Relaxed structures from a DFT study of the gas-phase ligand exchange TiF4 + Al(C2H5)3 → Ti(C2H5)F3 + Al(C2H5)2F

They can include metastable forms and fragments. Learned potentials proposed many of the starting structures.

A free molecule (2 C, 3 F, 5 H and 1 Ti atoms, singlet), relaxed in ωB97X-D3(BJ):
11
pbc="F F F"
Ti 1.214 0.938 0.17
C -0.602 0.093 0.482
H -0.608 -0.255 1.531
H -1.344 0.906 0.387
C -0.834 -1.04 -0.518
H -0.071 -1.829 -0.418
H -1.818 -1.514 -0.368
H -0.803 -0.673 -1.557
F 2.363 -0.375 0.402
F 1.145 1.537 -1.483
F 1.357 2.214 1.372

The products' complex (1 Al, 6 C, 4 F, 15 H and 1 Ti atoms, singlet), relaxed in ωB97X-D3(BJ):
27
pbc="F F F"
Ti 0.331 -0.844 -1.806
F -1.021 -1.559 -2.679
F 1.413 0.052 -0.335
F -0.784 -0.844 -0.156
F 1.698 -1.807 -2.327
Al 0.346 -0.166 1.113
C 1.023 -1.697 2.104
H 0.279 -2.016 2.858
H 1.915 -1.403 2.687
C 1.369 -2.872 1.173
H 2.14 -2.594 0.434
H 1.752 -3.751 1.716
H 0.485 -3.215 0.606
C -0.354 1.536 1.761
H 0.089 2.369 1.184
H -0.008 1.691 2.799
C -1.89 1.624 1.709
H -2.365 0.823 2.301
H -2.269 1.519 0.679
H -2.271 2.582 2.101
C 0.372 0.892 -2.84
H 0.191 0.644 -3.898
H 1.376 1.33 -2.725
C -0.735 1.752 -2.232
H -1.714 1.247 -2.27
H -0.842 2.704 -2.777
H -0.524 2.007 -1.181

An intermediate (1 Al, 6 C, 4 F, 15 H and 1 Ti atoms, singlet), relaxed in ωB97X-D3(BJ):
27
pbc="F F F"
Ti 2.342 -0.366 -0.888
F 3.491 0.645 -0.04
F 1.229 1.335 -1.079
F 3.111 -1.915 -0.532
F 2.422 -0.402 -2.635
Al -0.202 0.902 -0.145
C 0.519 -1.198 0.033
H 1.129 -1.685 0.812
H -0.384 -0.946 0.632
C 0.101 -2.208 -1.052
H -0.386 -3.091 -0.611
H 0.962 -2.583 -1.629
H -0.598 -1.753 -1.768
C -1.797 0.788 -1.259
H -1.561 0.371 -2.254
H -2.141 1.82 -1.455
C -2.932 -0.011 -0.596
H -3.201 0.406 0.389
H -3.854 -0.023 -1.201
H -2.651 -1.066 -0.429
C -0.124 1.654 1.651
H -0.296 2.745 1.582
H -0.984 1.271 2.233
C 1.186 1.385 2.409
H 1.186 1.818 3.423
H 1.376 0.304 2.529
H 2.056 1.803 1.878

The reactants' complex (1 Al, 6 C, 4 F, 15 H and 1 Ti atoms, singlet), relaxed in ωB97X-D3(BJ):
27
pbc="F F F"
Ti -0.965 -2.084 -1.617
F -1.961 -2.682 -0.332
F -1.896 -1.196 -2.777
F -0.311 -3.46 -2.439
F 0.45 -1.167 -0.999
Al 0.274 0.465 0.364
C 2.009 1.297 -0.017
H 2.183 2.108 0.716
H 2.82 0.569 0.169
C 2.118 1.857 -1.444
H 3.093 2.333 -1.647
H 1.341 2.615 -1.642
H 1.986 1.066 -2.201
C -1.326 1.229 -0.515
H -1.263 1.152 -1.617
H -1.245 2.319 -0.332
C -2.699 0.749 -0.019
H -2.797 0.873 1.071
H -3.54 1.288 -0.489
H -2.875 -0.325 -0.209
C 0.001 -0.667 1.95
H -0.208 -0.006 2.813
H -0.922 -1.267 1.837
C 1.189 -1.584 2.283
H 1.022 -2.198 3.185
H 1.41 -2.283 1.457
H 2.112 -1.004 2.452
